Relaxed surfaces of SrPbSe2 (Fd-3m)

Miller indices refer to the conventional cell with roughly a = 12.3 Å. A slab's termination, or an adsorbate's site, needn't be the most stable one. Unless it was free, the lattice is the bulk crystal's, which may come from another functional.

A (100) slab (8 Pb, 16 Se and 8 Sr atoms), relaxed in r2SCAN:
32
Lattice="8.8234 0 0 0 8.8234 0 0 0 24.7597" pbc="T T F"
Se 2.206 2.206 7.73
Se 6.618 2.167 7.742
Se 2.206 6.618 7.73
Se 6.618 6.656 7.742
Sr 0.005 0 7.755
Sr 4.406 0 7.755
Pb 0.054 4.412 7.87
Pb 4.358 4.412 7.87
Pb 6.618 2.115 10.673
Pb 6.618 6.708 10.673
Se 4.423 0 10.785
Se 8.813 0 10.785
Sr 2.206 2.18 10.807
Se 0.035 4.412 10.759
Se 4.377 4.412 10.759
Sr 2.206 6.643 10.807
Se 2.206 2.241 14.001
Se 6.618 2.195 13.975
Sr 4.437 4.412 13.953
Sr 8.798 4.412 13.953
Se 2.206 6.583 14.001
Se 6.618 6.628 13.975
Pb 4.502 0 14.087
Pb 8.733 0 14.087
Pb 2.206 2.26 16.89
Pb 2.206 6.564 16.89
Se 4.45 0 17.018
Se 8.785 0 17.018
Sr 6.618 2.211 17.004
Se 0 4.412 17.03
Se 4.412 4.412 17.03
Sr 6.618 6.612 17.004

A (210) slab (16 Pb, 32 Se and 16 Sr atoms), relaxed in r2SCAN:
64
Lattice="12.4782 0 0 -6.2391 13.951 0 0 0 25.1672" pbc="T T F"
Se 9.301 4.248 7.702
Se 6.058 11.184 7.72
Se 3.177 4.286 7.762
Sr 6.238 4.364 7.806
Se -0.001 11.235 7.757
Pb -2.876 11.337 7.916
Sr 3.047 11.259 7.861
Pb -0.006 4.319 7.966
Se -0.022 6.871 9.149
Sr 9.359 6.913 9.116
Pb 6.09 13.668 9.112
Se 3.124 13.931 9.146
Pb 3.151 6.717 9.218
Se 6.25 6.978 9.165
Se -3.035 13.853 9.151
Sr 0.038 13.87 9.235
Pb 9.302 2.881 10.247
Se 6.256 2.797 10.34
Se -3.065 9.794 10.348
Pb 6.121 9.823 10.263
Sr 3.141 2.771 10.395
Se 0.035 2.885 10.428
Sr 0.034 9.742 10.453
Se 3.116 9.841 10.498
Pb 6.355 5.639 11.817
Se 9.328 5.609 11.828
Se 6.215 12.591 11.825
Se 3.092 5.566 11.879
Se -0.009 12.544 11.93
Pb -3.039 12.587 11.883
Sr 3.1 12.564 11.945
Sr -0.046 5.558 11.953
Sr -0.046 1.418 13.215
Sr -3.139 8.363 13.223
Se 6.23 8.383 13.238
Se 3.092 1.409 13.289
Se 9.328 1.367 13.339
Se -0.024 8.336 13.342
Pb 3.2 8.34 13.284
Pb 6.355 1.336 13.351
Se 0.035 4.09 14.739
Se -3.123 11.086 14.669
Sr 6.273 11.185 14.714
Sr 3.141 4.205 14.772
Se 6.256 4.179 14.827
Se 3.174 11.133 14.819
Pb 9.302 4.094 14.92
Pb -0.118 11.103 14.904
Pb 3.151 0.259 15.949
Sr 6.277 7.057 15.932
Se -0.022 0.104 16.019
Se -3.115 6.996 16.021
Se 3.204 7.074 16.016
Se 0.011 13.948 16.002
Sr 9.359 0.063 16.051
Pb -0.149 7.258 16.055
Pb -0.006 2.657 17.201
Pb 3.363 9.589 17.251
Sr -3.192 9.668 17.306
Sr 6.238 2.611 17.362
Se 3.177 2.689 17.405
Se -0.182 9.743 17.447
Se 6.238 9.692 17.41
Se 9.301 2.728 17.466
